Relaxed structures: P-3m1 Cs2PtC2(10-10) on F-43m InP(110)

4 cells of Cs2PtC2(10-10) on 5 of InP(110), with [1-210] along [001]; the film is strained by +4.4% and +0.1% in the plane and −2.5% along its normal. The learned potential PET-MAD placed the film on the substrate, for up to three pairs of terminations. DFT then relaxed up to 6 Å on each side of the interface, with the rest of the substrate held and the rest of the film rigid, and the same atoms of each slab alone.

The interface (40 C, 40 Cs, 55 In, 55 P and 20 Pt atoms), relaxed in r2SCAN+rVV10:
210
Lattice="0 5.886 0 -20.8102 0 0 0 0 60.48" pbc="T T F"
P -18.731 4.235 7.219
P -14.569 4.235 7.219
P -10.407 4.235 7.219
P -6.245 4.235 7.219
P -2.083 4.235 7.219
In -16.651 5.468 7.88
In -12.489 5.468 7.88
In -8.327 5.468 7.88
In -4.165 5.468 7.88
In -0.003 5.468 7.88
In -18.727 2.93 9.44
In -14.565 2.93 9.44
In -10.403 2.93 9.44
In -6.24 2.93 9.44
In -2.079 2.93 9.44
P -16.646 1.466 9.54
P -12.484 1.466 9.54
P -8.322 1.466 9.54
P -4.16 1.466 9.54
P 0.002 1.466 9.54
P -18.728 4.383 11.573
P -14.566 4.383 11.573
P -10.404 4.383 11.573
P -6.242 4.383 11.573
P -2.08 4.383 11.573
In -16.646 5.865 11.633
In -12.484 5.865 11.633
In -8.322 5.865 11.633
In -4.16 5.865 11.633
In 0.002 5.865 11.633
P -16.648 1.472 13.68
P -12.486 1.472 13.68
P -8.324 1.472 13.68
P -4.162 1.472 13.68
P 0 1.472 13.68
In -18.729 2.943 13.68
In -14.567 2.943 13.68
In -10.405 2.943 13.68
In -6.243 2.943 13.68
In -2.081 2.943 13.68
In -16.648 0 15.761
In -12.486 0 15.761
In -8.324 0 15.761
In -4.162 0 15.761
In 0 0 15.761
P -18.729 4.415 15.761
P -14.567 4.415 15.761
P -10.405 4.415 15.761
P -6.243 4.415 15.761
P -2.081 4.415 15.761
P -16.648 1.472 17.842
P -12.486 1.472 17.842
P -8.324 1.472 17.842
P -4.162 1.472 17.842
P 0 1.472 17.842
In -18.729 2.943 17.842
In -14.567 2.943 17.842
In -10.405 2.943 17.842
In -6.243 2.943 17.842
In -2.081 2.943 17.842
In -16.648 0 19.923
In -12.486 0 19.923
In -8.324 0 19.923
In -4.162 0 19.923
In 0 0 19.923
P -18.729 4.415 19.923
P -14.567 4.415 19.923
P -10.405 4.415 19.923
P -6.243 4.415 19.923
P -2.081 4.415 19.923
P -16.648 1.472 22.003
P -12.486 1.472 22.003
P -8.324 1.472 22.003
P -4.162 1.472 22.003
P 0 1.472 22.003
In -18.729 2.943 22.003
In -14.567 2.943 22.003
In -10.405 2.943 22.003
In -6.243 2.943 22.003
In -2.081 2.943 22.003
P -18.729 4.386 24.109
P -14.566 4.37 24.122
P -10.408 4.37 24.122
P -6.246 4.386 24.109
P -2.083 4.395 24.104
In -16.644 5.857 24.061
In -12.487 5.852 24.061
In -8.331 5.856 24.059
In -4.166 5.867 24.062
In 0.001 5.867 24.063
P -4.166 1.486 26.146
P -0.004 1.486 26.147
P -16.647 1.447 26.165
P -12.488 1.419 26.18
P -8.33 1.447 26.162
In -18.723 2.957 26.248
In -2.086 2.981 26.249
In -14.561 2.928 26.262
In -10.415 2.929 26.264
In -6.256 2.959 26.251
In -16.638 5.402 27.772
In -12.489 5.36 27.779
In -8.342 5.399 27.764
In -20.807 5.463 27.77
In -4.176 5.462 27.768
P -18.746 4.249 28.473
P -14.582 4.185 28.516
P -10.397 4.186 28.52
P -6.236 4.251 28.481
P -2.086 4.286 28.469
Cs -12.492 2.305 30.998
Cs -2.094 1.875 31.116
Cs -17.544 2.12 31.071
Cs -7.438 2.096 31.063
C -19.377 4.943 32.717
C -3.771 4.91 32.719
C -2.499 4.867 32.723
Pt -0.531 4.886 32.734
C -18.106 4.997 32.715
C -7.701 5.036 32.702
Pt -5.736 4.974 32.72
Pt -16.139 5.058 32.726
C -14.175 5.111 32.701
C -12.904 5.149 32.694
Pt -10.938 5.133 32.709
C -8.973 5.079 32.701
Cs -20.024 1.988 34.259
Cs -4.479 2.015 34.268
Cs -14.818 2.111 34.27
Cs -9.679 2.134 34.279
Cs -17.78 4.989 35.911
Cs -12.579 5.025 35.899
Cs -7.379 5.013 35.9
Cs -2.177 4.98 35.908
C -19.669 2.055 37.475
C -18.412 2.058 37.45
Pt -16.439 2.056 37.463
C -14.467 2.055 37.475
C -13.209 2.058 37.45
Pt -11.237 2.056 37.463
C -9.264 2.055 37.475
C -8.007 2.058 37.45
Pt -6.034 2.056 37.463
C -4.062 2.055 37.475
C -2.804 2.058 37.45
Pt -0.832 2.056 37.463
Cs -20.191 4.999 39.031
Cs -14.989 4.999 39.031
Cs -9.786 4.999 39.031
Cs -4.584 4.999 39.031
Cs -17.882 2.059 40.654
Cs -12.68 2.059 40.654
Cs -7.477 2.059 40.654
Cs -2.274 2.059 40.654
C -19.669 4.998 42.233
C -18.412 5.001 42.208
Pt -16.439 4.999 42.221
C -14.467 4.998 42.233
C -13.209 5.001 42.208
Pt -11.237 4.999 42.221
C -9.264 4.998 42.233
C -8.007 5.001 42.208
Pt -6.034 4.999 42.221
C -4.062 4.998 42.233
C -2.804 5.001 42.208
Pt -0.832 4.999 42.221
Cs -20.191 2.056 43.789
Cs -14.989 2.056 43.789
Cs -9.786 2.056 43.789
Cs -4.584 2.056 43.789
Cs -17.882 5.002 45.412
Cs -12.68 5.002 45.412
Cs -7.477 5.002 45.412
Cs -2.274 5.002 45.412
C -19.669 2.055 46.991
C -18.412 2.058 46.967
Pt -16.439 2.056 46.979
C -14.467 2.055 46.991
C -13.209 2.058 46.967
Pt -11.237 2.056 46.979
C -9.264 2.055 46.991
C -8.007 2.058 46.967
Pt -6.034 2.056 46.979
C -4.062 2.055 46.991
C -2.804 2.058 46.967
Pt -0.832 2.056 46.979
Cs -20.191 4.999 48.547
Cs -14.989 4.999 48.547
Cs -9.786 4.999 48.547
Cs -4.584 4.999 48.547
Cs -17.97 2.037 50.098
Cs -12.767 2.037 50.098
Cs -7.564 2.037 50.098
Cs -2.362 2.037 50.098
C -20.161 4.966 51.717
C -18.892 4.966 51.722
Pt -16.926 4.963 51.712
C -14.959 4.966 51.717
C -13.69 4.966 51.722
Pt -11.724 4.963 51.712
C -9.756 4.966 51.717
C -8.487 4.966 51.722
Pt -6.521 4.963 51.712
C -4.554 4.966 51.717
C -3.285 4.966 51.722
Pt -1.319 4.963 51.712
Cs -20.281 2.03 53.214
Cs -15.079 2.03 53.214
Cs -9.876 2.03 53.214
Cs -4.673 2.03 53.214

The strained slab of P-3m1 Cs2PtC2(10-10) alone (40 C, 40 Cs and 20 Pt atoms), relaxed in r2SCAN+rVV10:
100
Lattice="0 5.886 0 -20.8102 0 0 0 0 35.84" pbc="T T F"
Cs -17.662 1.855 6.972
Cs -2.06 1.953 6.968
Cs -12.463 2.126 6.967
Cs -7.261 2.258 6.971
C -19.056 4.809 8.383
C -17.787 4.808 8.382
Pt -0.215 4.848 8.393
Pt -15.82 4.875 8.393
C -2.182 4.916 8.383
C -13.854 4.977 8.383
C -12.586 5.047 8.382
C -3.448 4.992 8.383
Pt -10.62 5.12 8.393
Pt -5.415 5.108 8.393
C -8.65 5.169 8.382
C -7.381 5.179 8.381
Cs -20.059 1.931 10.039
Cs -14.847 1.974 10.038
Cs -9.654 2.145 10.04
Cs -4.444 2.11 10.039
Cs -17.756 4.935 11.58
Cs -12.552 4.98 11.582
Cs -7.348 5.022 11.579
Cs -2.149 4.979 11.582
C -19.68 2.031 13.185
C -18.423 2.034 13.161
Pt -16.45 2.032 13.173
C -14.478 2.031 13.185
C -13.22 2.034 13.161
Pt -11.248 2.032 13.173
C -9.275 2.031 13.185
C -8.018 2.034 13.161
Pt -6.045 2.032 13.173
C -4.073 2.031 13.185
C -2.815 2.034 13.161
Pt -0.843 2.032 13.173
Cs -20.202 4.976 14.741
Cs -15 4.976 14.741
Cs -9.797 4.976 14.741
Cs -4.595 4.976 14.741
Cs -17.893 2.035 16.364
Cs -12.69 2.035 16.364
Cs -7.488 2.035 16.364
Cs -2.285 2.035 16.364
C -19.68 4.974 17.943
C -18.423 4.977 17.919
Pt -16.45 4.975 17.931
C -14.478 4.974 17.943
C -13.22 4.977 17.919
Pt -11.248 4.975 17.931
C -9.275 4.974 17.943
C -8.018 4.977 17.919
Pt -6.045 4.975 17.931
C -4.073 4.974 17.943
C -2.815 4.977 17.919
Pt -0.843 4.975 17.931
Cs -20.202 2.033 19.5
Cs -15 2.033 19.5
Cs -9.797 2.033 19.5
Cs -4.595 2.033 19.5
Cs -17.893 4.978 21.123
Cs -12.69 4.978 21.123
Cs -7.488 4.978 21.123
Cs -2.285 4.978 21.123
C -19.68 2.031 22.702
C -18.423 2.034 22.677
Pt -16.45 2.032 22.69
C -14.478 2.031 22.702
C -13.22 2.034 22.677
Pt -11.248 2.032 22.69
C -9.275 2.031 22.702
C -8.018 2.034 22.677
Pt -6.045 2.032 22.69
C -4.073 2.031 22.702
C -2.815 2.034 22.677
Pt -0.843 2.032 22.69
Cs -20.202 4.976 24.258
Cs -15 4.976 24.258
Cs -9.797 4.976 24.258
Cs -4.595 4.976 24.258
Cs -17.98 2.013 25.808
Cs -12.778 2.013 25.808
Cs -7.575 2.013 25.808
Cs -2.373 2.013 25.808
C -20.172 4.942 27.427
C -18.903 4.942 27.433
Pt -16.937 4.939 27.423
C -14.97 4.942 27.427
C -13.701 4.942 27.433
Pt -11.735 4.939 27.423
C -9.767 4.942 27.427
C -8.498 4.942 27.433
Pt -6.532 4.939 27.423
C -4.564 4.942 27.427
C -3.296 4.942 27.433
Pt -1.33 4.939 27.423
Cs -20.292 2.006 28.925
Cs -15.089 2.006 28.925
Cs -9.887 2.006 28.925
Cs -4.684 2.006 28.925
